Relaxed point defects in Al2SnTe (I-42d)

Each is one defect in a periodic cell, named by the atoms that it adds and removes. Nearby atoms may have rearranged, and its site needn't be the most stable one. Unless it was free, the lattice is the bulk crystal's, which may come from another functional.

One interstitial Sn atom (Al24Sn13Te12, charge -2), loosely relaxed in r2SCAN:
49
Lattice="3.1156 -9.3468 -6.2525 3.1156 9.3468 -6.2525 9.3468 -3.1156 6.2525" pbc="T T T"
Sn 6.04 3.058 -9.486
Sn 6.251 -3.064 -9.344
Al 7.722 -1.395 -7.863
Al 4.397 1.656 -7.877
Al 4.673 -4.554 -7.845
Sn 6.707 0.914 -7
Te 6.185 -6.254 -6.298
Sn 9.203 -3.038 -6.325
Te 6.265 6.174 -6.261
Sn 15.514 -3.138 -6.215
Sn 3.141 3.221 -6.172
Al 4.548 -7.815 -4.695
Al 7.8 -4.666 -4.708
Al 10.704 -1.526 -4.741
Te 6.698 -0.902 -4.707
Al 14.068 -4.678 -4.629
Al 7.976 1.59 -4.608
Al 4.622 4.726 -4.624
Al 4.345 -1.873 -4.389
Te 6.334 -9.387 -3.33
Sn 9.31 -6.26 -3.209
Te 12.304 -3.148 -3.196
Sn 3.027 0.012 -3.095
Te 6.283 3.159 -3.112
Sn 9.584 0.148 -3.044
Te 6.025 -3.568 -2.892
Al 7.661 -1.383 -1.995
Al 10.913 -11.023 -1.593
Al 7.772 -7.737 -1.643
Al 10.801 -4.771 -1.593
Al 4.674 1.46 -1.624
Al 1.556 -1.433 -1.475
Al 11.046 1.612 -1.475
Al 7.768 4.863 -1.547
Al 4.498 -5.256 -1.364
Sn 6.308 -0.013 -0.177
Te 9.321 -9.391 -0.07
Sn 12.411 -6.211 -0.089
Te 9.364 -2.978 -0.111
Te 9.33 3.183 -0.02
Sn 6.431 -6.265 0.122
Al 10.96 -7.763 1.433
Al 4.896 -1.569 1.417
Al 7.858 -4.548 1.504
Al 11.01 -1.529 1.53
Al 7.672 1.541 1.477
Te 9.438 -6.164 3.111
Sn 6.26 -3.121 3.074
Te 9.335 0.014 3.094

One interstitial Sn atom (Al24Sn13Te12, charge -4), relaxed in r2SCAN:
49
Lattice="3.1156 -9.3468 -6.2525 3.1156 9.3468 -6.2525 9.3468 -3.1156 6.2525" pbc="T T T"
Sn 6.314 -3.1 -9.313
Sn 6.231 3.069 -9.337
Al 7.878 -1.579 -7.816
Al 4.589 1.704 -7.74
Al 4.92 -4.45 -7.489
Sn 9.456 -3.057 -6.286
Te 6.232 0.038 -6.237
Te 6.186 6.078 -6.238
Te 6.387 -6.179 -6.061
Sn 3.35 -2.997 -6.02
Al 7.954 1.548 -4.755
Al 4.441 4.621 -4.753
Al 10.915 -1.5 -4.716
Al 4.629 -7.8 -4.647
Al 8.089 -4.668 -4.612
Al 14.267 -4.608 -4.647
Al 4.498 -1.307 -4.33
Te 6.357 3.26 -3.279
Te 6.387 -9.332 -3.153
Sn 9.562 -6.374 -3.246
Te 6.254 -3.258 -3.209
Sn 9.336 -0.057 -3.205
Te 12.519 -3.126 -3.126
Te 12.51 3.074 -3.075
Sn 3.077 0.499 -2.945
Te 12.64 -9.008 -2.672
Al 7.898 -1.684 -1.668
Al 1.708 -1.456 -1.67
Al 7.957 5.014 -1.737
Al 7.947 -7.669 -1.599
Al 11.156 -5.073 -1.634
Al 11.182 -10.891 -1.526
Al 4.722 -4.853 -1.539
Al 5.232 1.958 -1.194
Sn 5.423 -0.626 -1.045
Al 9.906 0.782 -0.76
Te 9.532 -3.474 -0.29
Te 9.464 3.453 -0.12
Te 9.512 -9.297 0.027
Sn 6.364 -6.255 -0.002
Sn 0.172 -0.039 -0.003
Sn 12.257 -0.109 0.106
Al 7.15 2.086 0.586
Sn 7.98 -0.455 0.822
Al 4.982 -1.524 1.37
Al 7.927 -4.725 1.522
Al 10.495 -1.518 1.624
Al 11.104 -7.676 1.651
Sn 6.534 -2.945 2.988

One interstitial Sn atom (Al24Sn13Te12, charge +1, atomic moments summing to 0.5 μB), relaxed in r2SCAN:
49
Lattice="3.1156 -9.3468 -6.2525 3.1156 9.3468 -6.2525 9.3468 -3.1156 6.2525" pbc="T T T"
Te 9.369 -0.019 -9.373
Sn 6.239 3.072 -9.358
Sn 6.207 -3.056 -9.336
Al 4.733 -4.58 -7.769
Al 7.763 -1.603 -7.783
Al 4.662 1.65 -7.803
Sn 3.181 -9.327 -6.219
Te 6.279 -6.245 -6.25
Sn 3.144 -3.167 -6.238
Sn 9.314 -3.028 -6.216
Te 6.208 0.029 -6.214
Te 12.482 -0.024 -6.224
Sn 9.359 3.062 -6.249
Sn 3.173 3.194 -6.241
Al 4.624 -7.781 -4.664
Al 7.923 -4.69 -4.711
Al 4.58 -1.585 -4.701
Al 7.832 1.618 -4.652
Al 14.147 -4.565 -4.629
Al 10.827 -1.552 -4.639
Al 4.571 4.768 -4.629
Te 6.185 -3.215 -3.178
Sn 9.309 -6.263 -3.129
Te 12.434 -3.109 -3.066
Sn 3.206 -0.021 -3.105
Sn 9.331 0.041 -3.13
Te 6.253 3.225 -3.097
Al 10.939 -4.908 -1.583
Al 7.726 -1.629 -1.624
Al 4.717 1.537 -1.617
Al 10.977 1.666 -1.581
Al 7.799 4.981 -1.566
Al 10.943 -11.03 -1.518
Al 7.799 -7.742 -1.545
Al 4.657 -4.828 -1.524
Al 1.625 -1.427 -1.517
Sn 6.177 -0.026 -0.061
Sn 9.334 0.006 -0.065
Te 9.383 -3.33 -0.023
Te 3.149 -3.119 0.027
Te 9.348 3.4 -0.011
Al 7.693 1.622 1.547
Al 11.051 -7.832 1.572
Al 7.689 -4.74 1.567
Al 4.799 -1.562 1.585
Al 11.06 -1.617 1.607
Te 9.447 -6.185 3.097
Sn 6.316 -3.082 3.088
Te 9.389 -0.005 3.243

One interstitial Sn atom (Al24Sn13Te12, charge -1, atomic moments summing to 0.4 μB), loosely relaxed in r2SCAN:
49
Lattice="3.1156 -9.3468 -6.2525 3.1156 9.3468 -6.2525 9.3468 -3.1156 6.2525" pbc="T T T"
Sn 6.062 3.075 -9.549
Sn 6.258 -3.03 -9.33
Al 7.826 -1.409 -7.902
Al 4.441 1.766 -7.88
Al 4.687 -4.534 -7.833
Sn 6.769 0.895 -7.06
Te 6.192 -6.239 -6.285
Sn 9.237 -3.025 -6.289
Sn 9.334 2.936 -6.259
Te 6.225 6.165 -6.286
Sn 15.504 -3.149 -6.244
Sn 3.117 3.192 -6.12
Al 4.551 -7.833 -4.734
Al 7.827 -4.669 -4.708
Al 10.752 -1.513 -4.727
Te 6.76 -0.813 -4.728
Al 14.069 -4.652 -4.617
Al 4.597 4.734 -4.605
Al 4.371 -1.776 -4.411
Al 7.938 1.579 -4.416
Te 6.363 -9.41 -3.395
Sn 9.326 -6.243 -3.19
Te 12.345 -3.11 -3.154
Sn 3.01 0.027 -3.078
Sn 9.641 0.12 -2.98
Te 6.238 3.186 -3.047
Te 6.08 -3.473 -2.921
Al 7.749 -1.416 -1.875
Al 7.772 -7.775 -1.692
Al 10.915 -11.044 -1.638
Al 10.827 -4.755 -1.591
Al 4.647 1.458 -1.588
Al 4.48 -5.1 -1.484
Al 1.518 -1.455 -1.518
Al 7.777 4.867 -1.509
Al 11.058 1.621 -1.413
Sn 6.307 -0.012 -0.169
Te 9.327 -9.395 -0.112
Sn 12.441 -6.177 -0.077
Te 9.298 -3.079 -0.064
Te 9.331 3.185 0.015
Al 10.966 -7.761 1.389
Al 4.903 -1.616 1.374
Al 7.703 -4.714 1.492
Al 10.952 -1.567 1.542
Al 7.665 1.539 1.496
Te 9.397 -6.213 3.082
Sn 6.236 -3.161 3.055
Te 9.336 0.027 3.103

One interstitial Sn atom (Al24Sn13Te12, charge -3, atomic moments summing to 0.4 μB), loosely relaxed in r2SCAN:
49
Lattice="3.1156 -9.3468 -6.2525 3.1156 9.3468 -6.2525 9.3468 -3.1156 6.2525" pbc="T T T"
Sn 6.29 -3.064 -9.326
Sn 6.219 3.074 -9.335
Al 7.854 -1.566 -7.823
Al 4.566 1.719 -7.755
Al 4.933 -4.413 -7.487
Sn 9.448 -3.023 -6.302
Te 6.237 0.084 -6.254
Te 6.196 6.089 -6.237
Te 6.358 -6.147 -6.054
Sn 3.319 -3 -6.04
Al 14.202 -4.625 -4.671
Al 10.913 -1.488 -4.718
Al 7.945 1.574 -4.729
Al 4.453 4.654 -4.727
Al 4.605 -7.79 -4.649
Al 8.096 -4.632 -4.623
Al 4.588 -1.323 -4.446
Sn 9.514 -6.424 -3.306
Te 6.351 3.291 -3.252
Te 6.357 -9.33 -3.154
Te 6.26 -3.219 -3.174
Sn 9.359 -0.024 -3.194
Te 12.514 -3.118 -3.141
Sn 3.15 0.356 -2.933
Al 11.162 -5.12 -1.715
Al 8.035 -1.744 -1.661
Al 7.97 5.053 -1.736
Al 7.918 -7.669 -1.598
Al 1.673 -1.457 -1.605
Al 11.169 -10.866 -1.511
Al 4.721 -4.859 -1.541
Al 4.98 1.883 -1.38
Sn 5.658 -0.615 -0.886
Al 9.931 0.834 -0.754
Te 9.596 -3.516 -0.266
Te 9.332 3.416 -0.08
Te 9.498 -9.28 0.023
Sn 6.36 -6.241 0.01
Sn 0.126 -0.028 0.013
Sn 12.287 -0.044 0.089
Al 6.973 1.919 0.506
Sn 8.1 -0.501 0.888
Al 4.885 -1.577 1.428
Al 7.924 -4.706 1.523
Al 11.095 -7.678 1.653
Al 10.677 -1.502 1.687
Sn 6.553 -2.911 2.985
Te 9.417 -6.239 3.178
Te 9.588 0.306 3.585

One interstitial Al atom (Al25Sn12Te12, charge +3), relaxed in r2SCAN:
49
Lattice="3.1156 -9.3468 -6.2525 3.1156 9.3468 -6.2525 9.3468 -3.1156 6.2525" pbc="T T T"
Te 9.356 -0.008 -9.376
Sn 6.238 -3.065 -9.327
Sn 6.181 3.094 -9.303
Al 4.751 -4.596 -7.792
Al 7.804 -1.617 -7.783
Al 4.618 1.59 -7.797
Sn 3.141 -9.314 -6.247
Te 6.242 -6.29 -6.246
Sn 9.321 -3.056 -6.183
Te 6.243 0.03 -6.213
Te 12.452 -0.012 -6.205
Sn 9.366 3.086 -6.227
Al 4.58 -1.586 -4.778
Al 7.887 -4.717 -4.732
Al 14.178 -4.636 -4.665
Al 4.539 4.779 -4.674
Al 4.556 -7.791 -4.626
Al 10.849 -1.578 -4.618
Al 7.842 1.634 -4.619
Te 6.131 -3.242 -3.209
Sn 3.203 -0.017 -3.152
Sn 9.282 -6.295 -3.141
Te 12.451 -3.161 -3.107
Sn 9.318 -0.002 -3.078
Te 6.212 3.221 -3.12
Al 7.66 -1.671 -1.7
Al 11.008 1.648 -1.682
Al 10.936 -4.884 -1.622
Al 4.743 1.515 -1.604
Al 10.885 -10.998 -1.508
Al 7.776 -7.755 -1.532
Al 4.626 -4.828 -1.487
Al 1.596 -1.397 -1.542
Al 7.761 4.881 -1.532
Al 9.342 -0.026 -0.213
Te 9.32 -3.191 -0.06
Sn 6.282 -0.071 -0.062
Sn 12.469 -6.3 -0.021
Te 3.138 -3.071 0.007
Sn 12.413 0.08 -0.042
Te 9.389 3.182 -0.03
Al 11.037 -7.831 1.568
Al 7.652 -4.674 1.58
Al 4.803 -1.567 1.628
Al 10.957 -1.591 1.591
Al 7.775 1.577 1.585
Te 9.436 -6.149 3.052
Sn 6.266 -3.106 3.158
Te 9.36 -0.005 3.187

One interstitial Al atom (Al25Sn12Te12, charge +1), relaxed in r2SCAN:
49
Lattice="3.1156 -9.3468 -6.2525 3.1156 9.3468 -6.2525 9.3468 -3.1156 6.2525" pbc="T T T"
Sn 6.235 -3.103 -9.358
Sn 6.209 3.083 -9.378
Al 4.708 -4.561 -7.782
Al 7.791 -1.642 -7.81
Al 4.656 1.629 -7.825
Sn 3.128 3.15 -6.264
Te 6.239 -6.248 -6.249
Sn 9.325 -3.098 -6.239
Te 6.225 0.007 -6.25
Te 12.462 -0.012 -6.246
Sn 9.354 3.095 -6.25
Te 6.242 6.223 -6.238
Al 4.572 -7.801 -4.676
Al 7.883 -4.685 -4.697
Al 14.147 -4.658 -4.668
Al 4.564 -1.568 -4.711
Al 10.812 -1.574 -4.68
Al 7.863 1.578 -4.676
Al 4.569 4.707 -4.668
Te 6.154 -3.192 -3.166
Te 6.238 -9.352 -3.129
Sn 9.298 -6.22 -3.105
Te 12.448 -3.132 -3.123
Sn 3.191 -0.015 -3.103
Sn 9.338 0.002 -3.135
Te 6.229 3.144 -3.117
Al 7.695 -1.549 -1.654
Al 10.989 1.564 -1.664
Al 10.905 -4.806 -1.577
Al 4.701 1.493 -1.566
Al 7.778 4.823 -1.557
Al 10.906 -11.026 -1.537
Al 7.78 -7.715 -1.549
Al 4.631 -4.829 -1.534
Al 1.606 -1.437 -1.54
Al 9.355 -0.006 -0.087
Sn 12.455 -6.24 -0.01
Te 9.362 -3.139 -0.005
Sn 0.021 -0.006 0.004
Sn 6.225 -0.016 0.007
Te 9.35 3.15 -0.004
Al 11.032 -7.812 1.546
Al 7.678 -4.675 1.553
Al 4.775 -1.579 1.59
Al 11.064 -1.563 1.628
Al 7.664 1.572 1.62
Te 9.428 -6.169 3.062
Sn 6.254 -3.12 3.132
Te 9.371 0.005 3.192

Te in place of one Al atom (Al23Sn12Te13, charge +3), relaxed in r2SCAN:
48
Lattice="3.1156 -9.3468 -6.2525 3.1156 9.3468 -6.2525 9.3468 -3.1156 6.2525" pbc="T T T"
Sn 6.344 -3.192 -9.369
Sn 6.156 3.072 -9.325
Te 9.436 -0.436 -9.041
Al 4.347 -4.375 -8.023
Al 4.683 1.501 -7.762
Al 7.68 -1.843 -7.561
Te 6.228 -5.781 -6.699
Sn 3.184 3.091 -6.272
Sn 9.55 -3.195 -6.166
Te 6.245 -0.046 -6.149
Al 7.71 -4.573 -4.766
Te 4.929 -7.802 -4.685
Al 4.464 -1.505 -4.671
Al 7.979 1.551 -4.689
Al 4.673 4.602 -4.719
Al 10.856 -1.522 -4.599
Al 14.069 -4.687 -4.542
Sn 9.246 -6.208 -3.274
Te 6.122 -3.085 -3.151
Te 6.327 3.115 -3.155
Sn 9.341 0.005 -3.061
Sn 3.041 0.07 -3.112
Te 12.413 -3.182 -3.041
Al 7.742 -7.739 -1.607
Al 10.659 -4.739 -1.564
Al 7.667 -1.406 -1.573
Al 10.992 1.438 -1.576
Al 4.624 1.581 -1.644
Al 7.889 4.741 -1.606
Al 10.893 -10.92 -1.539
Al 4.708 -4.817 -1.548
Al 1.632 -1.489 -1.525
Te 9.356 -9.312 0.007
Sn 6.291 -6.238 -0.008
Sn 12.322 -6.101 -0.035
Te 3.174 -3.15 0.017
Te 9.248 -3.031 -0.022
Sn 6.094 0.087 -0.028
Te 9.456 3.131 -0.002
Sn 12.43 6.183 0.011
Al 7.654 1.616 1.441
Al 11.039 -7.803 1.502
Al 10.984 -1.538 1.507
Al 7.779 -4.715 1.557
Al 4.863 -1.621 1.598
Te 9.251 0.035 3.01
Te 9.434 -6.252 3.146
Sn 6.369 -3.16 3.14

Te in place of one Al atom (Al23Sn12Te13, charge +1), relaxed in r2SCAN:
48
Lattice="3.1156 -9.3468 -6.2525 3.1156 9.3468 -6.2525 9.3468 -3.1156 6.2525" pbc="T T T"
Sn 6.258 -3.036 -9.488
Sn 6.155 3.087 -9.328
Te 9.438 -0.42 -9.035
Al 4.52 -4.355 -8.05
Al 4.673 1.494 -7.794
Al 7.734 -1.902 -7.62
Te 6.26 -5.81 -6.616
Sn 3.187 3.1 -6.294
Te 6.258 -0.06 -6.204
Te 12.467 -0.033 -6.19
Sn 9.375 3.091 -6.245
Sn 9.413 -3.237 -6.116
Te 4.947 -7.77 -4.715
Al 14.108 -4.565 -4.677
Al 4.525 -1.546 -4.687
Al 7.898 1.581 -4.666
Al 4.594 4.676 -4.714
Al 7.85 -4.721 -4.632
Al 10.767 -1.548 -4.628
Sn 9.235 -6.359 -3.11
Te 12.386 -3.16 -3.098
Te 6.191 -3.112 -3.144
Sn 9.313 0.021 -3.083
Sn 3.104 0.05 -3.144
Te 6.258 3.164 -3.133
Al 10.898 -10.863 -1.633
Al 4.721 -4.798 -1.555
Al 10.721 -4.79 -1.561
Al 1.628 -1.444 -1.553
Al 10.953 1.442 -1.574
Al 4.606 1.584 -1.605
Al 7.742 -7.832 -1.507
Al 7.672 -1.387 -1.548
Al 7.839 4.775 -1.53
Sn 12.396 -6.155 -0.051
Te 3.158 -3.13 0
Te 9.268 -3.06 -0.024
Sn 6.096 0.087 0.002
Te 9.424 3.131 -0.001
Al 11.047 -7.799 1.499
Al 11.01 -1.556 1.498
Al 7.656 1.607 1.496
Al 7.749 -4.715 1.566
Al 4.838 -1.601 1.621
Te 9.322 0.057 3.005
Te 9.43 -6.249 3.138
Sn 6.324 -3.171 3.149
Sn 9.283 -3.059 6.148

Te in place of one Al atom (Al23Sn12Te13, charge +2, atomic moments summing to 0.5 μB), relaxed in r2SCAN:
48
Lattice="3.1156 -9.3468 -6.2525 3.1156 9.3468 -6.2525 9.3468 -3.1156 6.2525" pbc="T T T"
Sn 6.291 -3.111 -9.44
Sn 6.156 3.084 -9.323
Te 9.448 -0.432 -9.03
Al 4.445 -4.369 -8.034
Al 4.676 1.5 -7.777
Al 7.7 -1.872 -7.6
Te 6.235 -5.816 -6.639
Sn 3.183 3.095 -6.279
Te 6.253 -0.053 -6.18
Te 12.469 -0.002 -6.217
Sn 9.476 -3.215 -6.144
Te 4.937 -7.793 -4.693
Al 7.772 -4.647 -4.693
Al 4.49 -1.523 -4.687
Al 7.936 1.566 -4.674
Al 4.632 4.638 -4.713
Al 14.095 -4.621 -4.619
Al 10.811 -1.538 -4.612
Sn 9.242 -6.279 -3.188
Te 12.403 -3.169 -3.076
Te 6.152 -3.092 -3.147
Sn 9.33 0.015 -3.074
Sn 3.071 0.061 -3.134
Te 6.291 3.139 -3.14
Al 10.9 -10.888 -1.59
Al 7.748 -7.781 -1.551
Al 4.719 -4.806 -1.552
Al 10.697 -4.76 -1.564
Al 7.671 -1.392 -1.563
Al 10.973 1.441 -1.573
Al 4.612 1.577 -1.623
Al 7.865 4.757 -1.567
Al 1.634 -1.468 -1.541
Sn 6.274 -6.248 0.004
Sn 12.36 -6.131 -0.048
Te 3.167 -3.143 0.01
Te 9.257 -3.045 -0.027
Sn 6.095 0.086 -0.013
Te 9.437 3.129 -0.001
Al 11.045 -7.799 1.499
Al 10.989 -1.546 1.503
Al 7.651 1.613 1.469
Al 7.765 -4.714 1.562
Al 4.856 -1.616 1.607
Te 9.285 0.049 3.009
Te 9.433 -6.252 3.142
Sn 6.347 -3.167 3.147
Sn 9.299 -3.108 6.197

Al in place of one Te atom (Al25Sn12Te11, charge +1), relaxed in r2SCAN:
48
Lattice="3.1156 -9.3468 -6.2525 3.1156 9.3468 -6.2525 9.3468 -3.1156 6.2525" pbc="T T T"
Sn 6.197 -3.164 -9.52
Al 7.731 -1.586 -8.065
Al 4.758 1.566 -8.031
Al 4.735 -4.53 -7.806
Al 6.148 -0.094 -6.446
Sn 9.242 -2.97 -6.319
Sn 3.34 -2.85 -6.266
Sn 3.171 2.943 -6.282
Te 6.215 6.186 -6.257
Te 6.274 -6.165 -6.223
Sn 9.148 2.895 -6.197
Al 4.579 -7.751 -4.759
Al 14.071 -4.68 -4.775
Al 10.836 -1.46 -4.811
Al 7.944 -4.594 -4.655
Al 4.592 4.566 -4.749
Al 7.637 1.299 -4.575
Al 4.844 -1.336 -4.496
Te 12.405 -3.084 -3.269
Te 6.258 -9.31 -3.235
Sn 3.13 -6.165 -3.23
Sn 9.373 -6.188 -3.078
Sn 9.359 -0.085 -3.117
Te 6.164 3.081 -3.079
Te 12.445 3.078 -3.139
Sn 9.298 6.242 -3.133
Te 6.266 -3.151 -3.024
Sn 3.088 -0.029 -3.036
Al 10.925 -11.005 -1.612
Al 7.753 -7.669 -1.567
Al 10.946 -4.685 -1.554
Al 10.908 1.403 -1.587
Al 7.726 4.793 -1.589
Al 4.644 -4.838 -1.538
Al 1.516 -1.512 -1.526
Al 7.847 -1.519 -1.488
Al 4.631 1.454 -1.484
Te 9.435 -9.262 -0.066
Sn 6.269 0 -0.011
Te 9.299 3.094 -0.046
Te 9.291 -3.213 0.091
Al 11.117 -7.62 1.489
Al 4.78 -1.566 1.502
Al 7.536 -4.811 1.611
Al 10.996 -1.63 1.604
Al 7.669 1.559 1.599
Te 9.387 0.029 3.14
Sn 9.336 -3.105 6.231

Al in place of one Te atom (Al25Sn12Te11, charge -1), relaxed in r2SCAN:
48
Lattice="3.1156 -9.3468 -6.2525 3.1156 9.3468 -6.2525 9.3468 -3.1156 6.2525" pbc="T T T"
Sn 6.217 0.01 -12.475
Sn 6.175 -3.15 -9.452
Al 7.418 -1.376 -7.916
Al 5.037 1.324 -7.905
Al 4.634 -4.566 -7.83
Te 6.243 -6.218 -6.313
Sn 9.112 -2.908 -6.294
Sn 3.366 2.923 -6.275
Sn 9.383 3.112 -6.18
Te 6.255 6.223 -6.226
Al 6.223 0.004 -5.899
Al 4.587 -7.731 -4.73
Al 14.051 -4.693 -4.733
Al 7.864 -4.634 -4.697
Al 4.662 -1.607 -4.735
Al 10.732 -1.512 -4.694
Al 7.826 1.565 -4.705
Al 4.624 4.63 -4.678
Te 6.196 -9.306 -3.16
Sn 9.353 -6.223 -3.168
Te 12.422 -3.126 -3.185
Sn 3.132 -6.205 -3.144
Te 6.206 -3.17 -3.073
Sn 3.135 -0.11 -3.122
Sn 9.353 0.06 -3.096
Te 12.48 3.114 -3.097
Te 6.262 3.165 -3.061
Al 10.928 -10.993 -1.57
Al 7.768 -7.652 -1.576
Al 10.91 -4.788 -1.572
Al 7.797 -1.465 -1.583
Al 4.668 1.437 -1.607
Al 4.703 -4.828 -1.512
Al 1.556 -1.455 -1.504
Al 11.022 1.354 -1.541
Al 7.687 4.916 -1.546
Te 9.326 3.121 -0.064
Te 9.328 -9.35 -0.021
Sn 12.44 -6.244 0.017
Te 9.366 -3.112 0
Sn 6.234 0.003 -0.031
Al 7.697 1.558 1.527
Al 10.979 -7.8 1.55
Al 7.701 -4.652 1.588
Al 11.096 -1.623 1.56
Al 4.779 -1.52 1.565
Sn 6.225 -3.078 3.139
Te 9.383 -0.02 3.063

Al in place of one Te atom (Al25Sn12Te11, charge -3), relaxed in r2SCAN:
48
Lattice="3.1156 -9.3468 -6.2525 3.1156 9.3468 -6.2525 9.3468 -3.1156 6.2525" pbc="T T T"
Sn 6.216 -0.005 -12.47
Sn 6.305 -3.115 -9.353
Sn 6.155 3.11 -9.341
Al 4.664 -4.522 -7.818
Al 7.669 -1.522 -7.682
Al 4.775 1.497 -7.689
Te 6.217 -6.242 -6.264
Sn 9.315 -3.122 -6.336
Al 6.223 -0.008 -6.305
Te 12.443 -0.02 -6.268
Sn 3.116 -3.078 -6.223
Sn 9.334 3.078 -6.197
Al 4.739 -1.438 -4.851
Al 7.708 1.419 -4.855
Al 7.9 -4.659 -4.707
Al 10.736 -1.601 -4.709
Al 4.534 4.633 -4.699
Al 4.548 -7.769 -4.644
Al 14.124 -4.687 -4.621
Te 6.237 -9.372 -3.155
Te 12.432 -3.095 -3.156
Sn 3.13 -0.075 -3.183
Sn 9.333 0.07 -3.207
Sn 9.335 -6.243 -3.137
Te 6.212 -3.14 -3.143
Te 6.249 3.117 -3.144
Al 7.817 -1.451 -1.651
Al 10.898 -11.02 -1.56
Al 7.756 -7.687 -1.571
Al 4.706 -4.825 -1.574
Al 10.93 -4.787 -1.596
Al 10.891 1.438 -1.577
Al 4.651 1.453 -1.625
Al 7.774 4.759 -1.57
Al 1.559 -1.431 -1.549
Sn 6.241 -0.008 -0.073
Sn 12.49 -0.005 -0.09
Te 3.125 -3.127 -0.005
Te 9.368 -3.096 -0.035
Te 9.355 3.113 0
Al 11.024 -7.786 1.534
Al 7.702 -4.662 1.516
Al 4.789 -1.534 1.538
Al 11.068 -1.54 1.543
Al 7.665 1.543 1.538
Te 9.343 -6.216 3.119
Sn 6.234 -3.124 3.105
Te 9.34 -0.007 3.112

Te in place of one Sn atom (Al64Sn31Te33, charge +2), relaxed in r2SCAN:
128
Lattice="12.4623 12.4623 0 -12.4623 12.4623 0 0 12.4623 12.5051" pbc="T T T"
Sn -6.227 6.237 0.008
Sn 0.002 6.261 0.007
Te -3.115 9.345 0.003
Te 3.116 9.344 0.003
Sn -6.203 12.47 0
Sn 0.003 12.468 0.002
Sn 6.209 12.467 0.001
Te -3.113 15.576 0.003
Te 3.117 15.571 0.002
Te 9.347 15.573 0.025
Sn 0.006 18.672 0.005
Te 3.111 21.806 0.012
Te -0.001 24.921 0.001
Al -1.459 4.719 1.56
Al -4.775 7.8 1.565
Al 1.459 7.804 1.577
Al -7.651 10.91 1.55
Al -1.454 10.91 1.559
Al 4.766 10.902 1.563
Al -4.763 14.025 1.573
Al 1.456 14.017 1.567
Al 7.648 14.019 1.564
Al -1.455 17.122 1.566
Al 4.776 17.129 1.552
Al -7.672 17.151 1.586
Al -4.787 20.236 1.601
Al 1.461 20.21 1.564
Al -10.933 14.131 1.658
Al -1.538 23.261 1.655
Te 3.113 6.23 3.13
Sn -6.229 9.354 3.135
Sn -0.007 9.358 3.128
Sn 6.215 9.352 3.129
Te -9.352 12.451 3.101
Te -3.114 12.461 3.13
Te 3.118 12.458 3.129
Te 9.349 12.47 3.113
Sn -6.222 15.582 3.128
Sn 0.005 15.578 3.127
Sn 6.225 15.59 3.136
Sn 12.399 15.599 3.147
Te -3.109 18.68 3.131
Te 3.125 18.686 3.127
Te 9.34 18.698 3.133
Sn 0.057 21.799 3.141
Al -1.552 7.896 4.691
Al -4.668 10.811 4.692
Al 1.56 10.801 4.683
Al -7.776 14.146 4.701
Al -1.557 14.127 4.682
Al 4.67 14.117 4.689
Al -10.889 17.032 4.689
Al -4.674 17.032 4.701
Al 1.554 17.035 4.686
Al 7.787 17.037 4.694
Al -7.788 20.352 4.702
Al -1.571 20.355 4.686
Al 4.676 20.359 4.691
Al -4.688 23.235 4.704
Al 1.565 23.283 4.72
Al -1.566 26.573 4.728
Te 0.003 12.46 6.249
Sn 3.126 15.597 6.246
Te -0.002 18.696 6.246
Te 0 31.143 6.249
Sn -3.114 9.348 6.252
Sn 3.115 9.359 6.251
Te -6.224 12.463 6.262
Sn -3.109 15.576 6.252
Sn 9.34 15.591 6.264
Te -6.229 18.69 6.254
Te 6.231 18.694 6.255
Sn -3.104 21.816 6.259
Sn 3.126 21.815 6.259
Te -6.236 24.922 6.262
Te -0.004 24.919 6.262
Sn 3.113 28.041 6.259
Al -1.639 10.897 7.795
Al -4.565 14.033 7.818
Al 1.651 14.031 7.777
Al -7.886 17.134 7.813
Al -1.683 17.149 7.811
Al 4.573 17.142 7.822
Al -10.775 20.237 7.801
Al -4.568 20.249 7.802
Al 1.653 20.261 7.811
Al 7.893 20.255 7.813
Al -7.888 23.349 7.825
Al -1.664 23.365 7.835
Al 4.572 23.373 7.825
Al -4.569 26.48 7.818
Al 1.663 26.483 7.821
Al -1.65 29.594 7.828
Sn 3.136 12.53 9.361
Te 0.018 15.568 9.399
Sn -3.114 18.711 9.38
Sn 3.117 18.709 9.372
Sn 9.344 18.699 9.374
Te -6.219 21.808 9.378
Te 0 21.806 9.381
Te 6.231 21.803 9.382
Sn -3.113 24.936 9.383
Sn 3.11 24.925 9.38
Sn 9.336 24.872 9.368
Te -6.223 28.047 9.38
Te 0.003 28.034 9.382
Te 6.229 28.029 9.381
Sn 3.115 31.148 9.378
Te -0.001 34.269 9.407
Al -10.792 23.399 10.85
Al -1.662 14.002 10.855
Al -4.684 17.251 10.917
Al -7.773 20.137 10.915
Al -1.561 20.162 10.944
Al 4.667 20.153 10.95
Al -4.658 23.469 10.939
Al 1.556 23.472 10.946
Al -7.743 26.387 10.948
Al -1.554 26.38 10.948
Al 4.66 26.381 10.937
Al 1.565 29.69 10.941
Al 1.558 17.28 10.951
Al 7.75 23.471 10.95
Al -4.661 29.705 10.952
Al -1.552 32.576 10.955
Te 3.117 15.571 12.488
Sn 6.235 18.701 12.501
Te 9.347 21.805 12.495
